Relaxed structures: Fm-3m Ag(110) on Pm-3n Mo3Ga(110)

3 cells of Ag(110) on 1 of Mo3Ga(110), with [1-1-2] along [001]; the film is strained by −1.3% and −1.3% in the plane and +1.4% along its normal. The learned potential PET-MAD placed the film on the substrate, for up to three pairs of terminations. DFT then relaxed up to 6 Å on each side of the interface, with the rest of the substrate held and the rest of the film rigid, and the same atoms of each slab alone.

The interface (Ag24Ga8Mo24), relaxed in r2SCAN+rVV10:
56
Lattice="4.9352 0 0 0 6.9794 0 0 0 38.4" pbc="T T F"
Ga 2.467 3.519 6.978
Ga 0.009 6.951 6.974
Mo 4.933 4.271 7.766
Mo 2.474 6.199 7.771
Mo 1.235 1.746 8.671
Mo 3.706 1.745 8.67
Mo 2.47 4.431 9.478
Mo 0.003 6.039 9.475
Ga 2.471 0.002 10.366
Ga 0.003 3.489 10.366
Mo 0.001 0.881 11.216
Mo 2.47 2.61 11.217
Mo 1.234 5.234 12.087
Mo 3.701 5.234 12.087
Mo 2.468 0.872 12.96
Mo 0 2.617 12.96
Ga 0 0 13.832
Ga 2.468 3.49 13.832
Mo 4.929 4.375 14.699
Mo 2.473 6.092 14.696
Mo 1.233 1.746 15.567
Mo 3.701 1.744 15.584
Mo 2.452 4.352 16.466
Mo 0.014 6.117 16.464
Ga 2.451 0.033 17.266
Ga 0.014 3.455 17.273
Mo 0.008 0.92 18.322
Mo 2.456 2.564 18.32
Mo 3.704 5.24 18.804
Mo 1.237 5.233 19.025
Mo 2.733 0.577 19.86
Mo 4.621 2.897 19.862
Ag 0.346 0.474 21.255
Ag 2.068 2.979 21.262
Ag 3.669 5.217 21.5
Ag 2.812 0.61 22.762
Ag 4.531 2.841 22.765
Ag 1.202 5.216 22.775
Ag 0.372 0.546 24.237
Ag 2.033 2.903 24.238
Ag 3.67 5.214 24.293
Ag 2.842 0.571 25.699
Ag 4.497 2.876 25.701
Ag 1.202 5.213 25.719
Ag 0.379 0.559 27.172
Ag 2.024 2.885 27.172
Ag 3.669 5.212 27.172
Ag 2.848 0.563 28.621
Ag 4.493 2.889 28.621
Ag 1.202 5.216 28.621
Ag 0.377 0.561 30.127
Ag 2.022 2.887 30.127
Ag 3.668 5.213 30.127
Ag 2.844 0.561 31.484
Ag 4.489 2.888 31.484
Ag 1.199 5.214 31.484

The strained slab of Fm-3m Ag(110) alone (Ag24), relaxed in r2SCAN+rVV10:
24
Lattice="4.9352 0 0 0 6.9794 0 0 0 24" pbc="T T F"
Ag 0.382 0.556 6.951
Ag 2.025 2.886 6.953
Ag 3.673 5.208 6.953
Ag 2.85 0.557 8.31
Ag 4.494 2.881 8.315
Ag 1.206 5.21 8.316
Ag 0.383 0.553 9.825
Ag 2.025 2.879 9.824
Ag 3.671 5.208 9.823
Ag 2.849 0.552 11.269
Ag 4.493 2.879 11.269
Ag 1.204 5.205 11.27
Ag 0.381 0.551 12.737
Ag 2.026 2.878 12.737
Ag 3.671 5.204 12.737
Ag 2.85 0.555 14.185
Ag 4.495 2.882 14.185
Ag 1.204 5.208 14.185
Ag 0.379 0.553 15.691
Ag 2.025 2.88 15.691
Ag 3.67 5.206 15.691
Ag 2.846 0.554 17.049
Ag 4.491 2.88 17.049
Ag 1.201 5.207 17.049

The interface (Ag24Ga8Mo24), relaxed in r2SCAN+rVV10:
56
Lattice="4.9352 0 0 0 6.9794 0 0 0 38.4" pbc="T T F"
Ga 0.004 6.944 6.642
Mo 0.009 4.324 7.539
Mo 2.47 6.276 7.51
Mo 1.218 1.7 8.416
Mo 3.719 1.7 8.411
Mo 2.466 4.39 9.035
Mo 0 6.036 9.176
Ga 0 3.481 10.075
Ga 2.469 6.954 10.096
Mo 0.001 0.882 10.934
Mo 2.468 2.626 10.9
Mo 1.235 5.224 11.796
Mo 3.698 5.224 11.798
Mo 2.468 0.872 12.657
Mo 0 2.617 12.657
Ga 0 0 13.529
Ga 2.468 3.49 13.529
Mo 0 4.362 14.402
Mo 2.468 6.107 14.402
Mo 1.232 1.738 15.269
Mo 3.699 1.737 15.264
Mo 2.466 4.375 16.137
Mo 4.926 6.092 16.148
Ga 2.462 0.006 17.003
Ga 4.932 3.466 16.986
Mo 4.929 0.875 17.942
Mo 2.468 2.604 17.892
Mo 1.246 5.192 18.693
Mo 3.672 5.2 18.699
Mo 2.378 0.901 19.566
Mo 0.044 2.642 19.568
Ga 2.536 3.43 20.511
Ag 4.849 6.959 20.628
Ag 2.377 5.998 21.556
Ag 0.128 4.309 21.688
Ag 1.334 1.653 22.405
Ag 2.775 3.907 23.21
Ag 4.561 6.49 23.275
Ag 3.674 1.723 24.545
Ag 0.364 4.011 24.54
Ag 2.056 6.402 24.497
Ag 1.21 1.709 25.937
Ag 2.839 4.047 26.029
Ag 4.51 6.368 26.055
Ag 3.676 1.715 27.466
Ag 0.386 4.041 27.466
Ag 2.031 6.367 27.466
Ag 1.21 1.718 28.915
Ag 2.855 4.045 28.915
Ag 4.5 6.371 28.915
Ag 3.675 1.716 30.42
Ag 0.385 4.043 30.42
Ag 2.03 6.369 30.42
Ag 1.206 1.717 31.778
Ag 2.851 4.043 31.778
Ag 4.496 6.37 31.778

The interface (Ag24Ga8Mo24), relaxed in r2SCAN+rVV10:
56
Lattice="4.9352 0 0 0 6.9794 0 0 0 38.4" pbc="T T F"
Mo 0.242 4.204 6.989
Mo 2.696 6.259 6.993
Mo 1.195 1.71 7.866
Mo 3.667 1.786 7.866
Mo 2.458 4.4 8.454
Mo 4.923 6.07 8.45
Ga 4.932 3.509 9.515
Ga 2.463 6.964 9.513
Mo 0 0.866 10.338
Mo 2.469 2.624 10.339
Mo 1.236 5.236 11.208
Mo 3.702 5.235 11.21
Mo 2.468 0.872 12.07
Mo 0 2.617 12.07
Ga 0 0 12.942
Ga 2.468 3.49 12.942
Mo 0 4.362 13.815
Mo 2.468 6.107 13.815
Mo 1.234 1.745 14.683
Mo 3.701 1.745 14.687
Mo 2.47 4.384 15.557
Mo 0.004 6.084 15.557
Ga 2.469 0.006 16.417
Ga 0.003 3.483 16.417
Mo 0.001 0.886 17.314
Mo 2.471 2.604 17.314
Mo 3.703 5.234 18.138
Mo 1.236 5.234 18.151
Mo 2.475 0.881 18.982
Mo 4.934 2.607 18.984
Ga 2.451 3.495 19.908
Ga 0.025 6.972 19.909
Ag 0.128 4.372 21.073
Ag 2.348 6.084 21.058
Ag 3.699 1.741 21.412
Ag 1.23 1.739 22.599
Ag 2.826 4.024 22.778
Ag 4.564 6.437 22.779
Ag 0.389 4.052 24.126
Ag 2.066 6.405 24.125
Ag 3.695 1.74 24.225
Ag 1.227 1.738 25.606
Ag 2.861 4.08 25.638
Ag 4.528 6.375 25.638
Ag 3.694 1.738 27.079
Ag 0.404 4.064 27.079
Ag 2.049 6.391 27.079
Ag 1.228 1.742 28.527
Ag 2.873 4.068 28.527
Ag 4.518 6.395 28.527
Ag 3.693 1.74 30.033
Ag 0.403 4.066 30.033
Ag 2.048 6.393 30.033
Ag 1.224 1.74 31.391
Ag 2.869 4.067 31.391
Ag 4.514 6.393 31.391
